Relaxed structures: P-3m1 Ho2O2Se(0001) on P63mc BeO(11-20)

5 cells of Ho2O2Se(0001) on 3 of BeO(11-20), with [1-100] along [1-101]; the film is strained by +2.8% and −4.6% in the plane and +0.9% along its normal. The learned potential PET-MAD placed the film on the substrate, for up to three pairs of terminations. DFT then relaxed up to 6 Å on each side of the interface, with the rest of the substrate held and the rest of the film rigid, and the same atoms of each slab alone.

The interface (72 Be, 30 Ho, 102 O and 15 Se atoms), relaxed in r2SCAN+rVV10:
219
Lattice="4.3662 4.657 0 -8.7324 4.657 0 0 0 50.4" pbc="T T F"
O -3.793 3.904 7.591
O 0.573 3.904 7.591
O -5.976 5.413 7.59
O -1.61 5.413 7.59
O 2.756 5.413 7.59
O -3.793 8.561 7.591
Be -0.107 0.61 7.771
Be -6.658 4.052 7.771
Be -2.291 4.052 7.771
Be 2.075 4.052 7.771
Be -4.474 5.266 7.771
Be -0.107 5.266 7.771
Be -2.18 1.57 8.854
O 0.538 1.551 8.886
Be -4.364 3.09 8.854
O -1.646 3.109 8.885
Be 0.002 3.09 8.854
O 2.72 3.109 8.885
Be -6.546 6.227 8.854
O -3.828 6.208 8.886
Be -2.18 6.227 8.854
O 0.538 6.208 8.886
Be -4.364 7.746 8.854
O -1.646 7.766 8.885
O -3.833 3.877 10.244
O 0.533 3.877 10.244
O -6.017 5.438 10.243
O -1.651 5.438 10.243
O 2.715 5.438 10.243
O -3.833 8.534 10.244
Be -0.004 0.772 10.259
Be -6.554 3.886 10.26
Be -2.188 3.886 10.26
Be 2.179 3.886 10.26
Be -4.371 5.429 10.259
Be -0.004 5.429 10.259
Be -2.183 1.552 11.581
O 0.533 1.552 11.581
Be -4.366 3.105 11.581
O -1.65 3.105 11.581
Be 0 3.105 11.581
O 2.716 3.105 11.581
Be -6.549 6.209 11.581
O -3.833 6.209 11.581
Be -2.183 6.209 11.581
O 0.533 6.209 11.581
Be -4.366 7.762 11.581
O -1.65 7.762 11.581
Be 0 0.776 12.925
Be -6.549 3.881 12.925
O -3.833 3.881 12.925
Be -2.183 3.881 12.925
O 0.533 3.881 12.925
Be 2.183 3.881 12.925
O -6.016 5.433 12.925
Be -4.366 5.433 12.925
O -1.65 5.433 12.925
Be 0 5.433 12.925
O 2.716 5.433 12.925
O -3.833 8.538 12.925
Be -2.183 1.552 14.27
O 0.533 1.552 14.27
Be -4.366 3.105 14.27
O -1.65 3.105 14.27
Be 0 3.105 14.27
O 2.716 3.105 14.27
Be -6.549 6.209 14.27
O -3.833 6.209 14.27
Be -2.183 6.209 14.27
O 0.533 6.209 14.27
Be -4.366 7.762 14.27
O -1.65 7.762 14.27
Be 0 0.776 15.614
Be -6.549 3.881 15.614
O -3.833 3.881 15.614
Be -2.183 3.881 15.614
O 0.533 3.881 15.614
Be 2.183 3.881 15.614
O -6.016 5.433 15.614
Be -4.366 5.433 15.614
O -1.65 5.433 15.614
Be 0 5.433 15.614
O 2.716 5.433 15.614
O -3.833 8.538 15.614
Be -2.183 1.552 16.958
O 0.533 1.552 16.958
Be -4.366 3.105 16.958
O -1.65 3.105 16.958
Be 0 3.105 16.958
O 2.716 3.105 16.958
Be -6.549 6.209 16.958
O -3.833 6.209 16.958
Be -2.183 6.209 16.958
O 0.533 6.209 16.958
Be -4.366 7.762 16.958
O -1.65 7.762 16.958
Be -0.007 0.778 18.3
Be -6.553 3.875 18.296
O -3.831 3.879 18.299
Be -2.181 3.88 18.296
O 0.535 3.882 18.316
Be 2.179 3.884 18.314
O -6.014 5.431 18.288
Be -4.358 5.43 18.3
O -1.647 5.433 18.299
Be 0.001 5.436 18.314
O 2.715 5.431 18.313
O -3.838 8.541 18.298
O 0.532 1.554 19.644
Be -4.372 3.106 19.646
O -1.647 3.103 19.627
Be -6.55 6.207 19.591
O -3.831 6.215 19.633
Be -2.178 6.214 19.642
Be -4.37 7.755 19.637
O -1.651 7.763 19.626
Be -2.189 1.553 19.661
Be 0 3.115 19.667
O 2.708 3.104 19.669
O 0.537 6.206 19.663
Be -0.02 0.744 20.983
Be -6.551 3.86 20.989
O -3.852 3.914 20.974
Be -2.207 3.907 20.951
O -6.008 5.42 20.96
O -1.641 5.428 20.976
O 2.712 5.423 21.044
Be -4.347 5.456 21.004
O -3.829 8.546 20.964
O 0.552 3.871 21.066
Be 2.195 3.894 21.073
Be -0.002 5.45 21.053
Be -6.686 6.385 21.956
O -1.701 3.142 22.214
O 0.573 1.475 22.283
Be -2.252 1.657 22.311
Be -0.091 3.017 22.335
Be -4.435 3.169 22.299
O -3.794 6.248 22.294
Be -2.155 6.181 22.319
O -1.657 7.721 22.266
Be -4.287 7.796 22.297
O 2.795 2.986 22.39
O 0.521 6.28 22.35
O -4.306 4.1 23.788
O -1.616 5.658 23.845
O -3.801 8.27 23.847
O -1.923 1.357 23.887
O 0.134 3.251 23.873
Ho -2.232 3.635 24.386
Ho -4.721 6.319 24.35
Ho 0.045 1.055 24.526
Ho 0.634 5.13 24.529
Ho -1.733 7.737 24.55
Se -6.577 5.249 26.356
Se -4.036 2.438 26.515
Se 2.917 4.185 26.454
Se -3.126 6.102 26.544
Se -0.552 3.31 26.628
Ho -1.996 1.749 28.475
Ho 1.488 2.721 28.482
Ho -4.612 4.556 28.496
Ho -1.12 5.475 28.492
Ho -3.77 8.278 28.463
O 0.045 1.1 29.051
O -2.575 3.894 29.051
O 0.918 4.826 29.051
O -5.195 6.688 29.051
O -1.702 7.62 29.051
O -2.014 1.803 30.743
O 1.479 2.735 30.743
O -4.634 4.598 30.743
O -1.141 5.529 30.743
O -3.761 8.323 30.743
Ho 0.036 1.136 31.317
Ho -2.584 3.93 31.317
Ho 0.909 4.861 31.317
Ho -5.204 6.724 31.317
Ho -1.711 7.656 31.317
Se -4.04 2.381 33.298
Se -0.547 3.312 33.298
Se 2.946 4.243 33.298
Se -6.659 5.175 33.298
Se -3.167 6.106 33.298
Ho -2.004 1.767 35.281
Ho 1.489 2.698 35.281
Ho -4.624 4.561 35.281
Ho -1.131 5.492 35.281
Ho -3.751 8.286 35.281
O 0.045 1.1 35.854
O -2.575 3.894 35.854
O 0.918 4.826 35.854
O -5.195 6.688 35.854
O -1.702 7.62 35.854
O -2.014 1.803 37.546
O 1.479 2.735 37.546
O -4.634 4.598 37.546
O -1.141 5.529 37.546
O -3.761 8.323 37.546
Ho 0.033 1.135 38.138
Ho -2.587 3.929 38.138
Ho 0.906 4.86 38.138
Ho -5.207 6.723 38.138
Ho -1.714 7.654 38.138
Se -4.042 2.384 40.148
Se -0.549 3.316 40.148
Se 2.944 4.247 40.148
Se -6.661 5.178 40.148
Se -3.168 6.11 40.148
Ho -2.008 1.776 42.16
Ho 1.485 2.708 42.16
Ho -4.628 4.571 42.16
Ho -1.135 5.502 42.16
Ho -3.755 8.296 42.16
O 0.036 1.13 42.749
O -2.584 3.924 42.749
O 0.909 4.855 42.749
O -5.203 6.718 42.749
O -1.711 7.65 42.749

The strained slab of P-3m1 Ho2O2Se(0001) alone (30 Ho, 30 O and 15 Se atoms), relaxed in r2SCAN+rVV10:
75
Lattice="4.3662 4.657 0 -8.7324 4.657 0 0 0 32" pbc="T T F"
O -2.021 1.799 6.649
O 1.472 2.73 6.649
O -4.641 4.593 6.649
O -1.148 5.524 6.649
O -3.767 8.318 6.649
Ho 0.02 1.161 7.234
Ho -2.599 3.955 7.234
Ho 0.894 4.887 7.234
Ho -5.219 6.749 7.234
Ho -1.726 7.681 7.234
Se -4.053 2.397 9.207
Se -0.56 3.329 9.207
Se 2.933 4.26 9.207
Se -6.673 5.191 9.207
Se -3.18 6.123 9.207
Ho -2.016 1.779 11.184
Ho 1.477 2.71 11.184
Ho -4.636 4.573 11.184
Ho -1.143 5.504 11.184
Ho -3.763 8.298 11.184
O 0.032 1.116 11.754
O -2.588 3.91 11.754
O 0.905 4.841 11.754
O -5.208 6.704 11.754
O -1.715 7.636 11.754
O -2.027 1.819 13.446
O 1.466 2.751 13.446
O -4.647 4.613 13.446
O -1.154 5.545 13.446
O -3.773 8.339 13.446
Ho 0.023 1.152 14.019
Ho -2.597 3.946 14.019
Ho 0.896 4.877 14.019
Ho -5.217 6.74 14.019
Ho -1.724 7.671 14.019
Se -4.053 2.397 16.001
Se -0.56 3.328 16.001
Se 2.933 4.259 16.001
Se -6.672 5.191 16.001
Se -3.179 6.122 16.001
Ho -2.017 1.782 17.983
Ho 1.476 2.714 17.983
Ho -4.636 4.577 17.983
Ho -1.144 5.508 17.983
Ho -3.763 8.302 17.983
O 0.032 1.116 18.556
O -2.588 3.91 18.556
O 0.905 4.841 18.556
O -5.208 6.704 18.556
O -1.715 7.636 18.556
O -2.027 1.819 20.249
O 1.466 2.751 20.249
O -4.647 4.613 20.249
O -1.154 5.545 20.249
O -3.773 8.339 20.249
Ho 0.02 1.151 20.841
Ho -2.599 3.945 20.841
Ho 0.893 4.876 20.841
Ho -5.219 6.739 20.841
Ho -1.726 7.67 20.841
Se -4.054 2.4 22.851
Se -0.561 3.331 22.851
Se 2.932 4.263 22.851
Se -6.674 5.194 22.851
Se -3.181 6.125 22.851
Ho -2.021 1.792 24.863
Ho 1.472 2.724 24.863
Ho -4.641 4.586 24.863
Ho -1.148 5.518 24.863
Ho -3.768 8.312 24.863
O 0.023 1.146 25.452
O -2.596 3.94 25.452
O 0.896 4.871 25.452
O -5.216 6.734 25.452
O -1.723 7.666 25.452
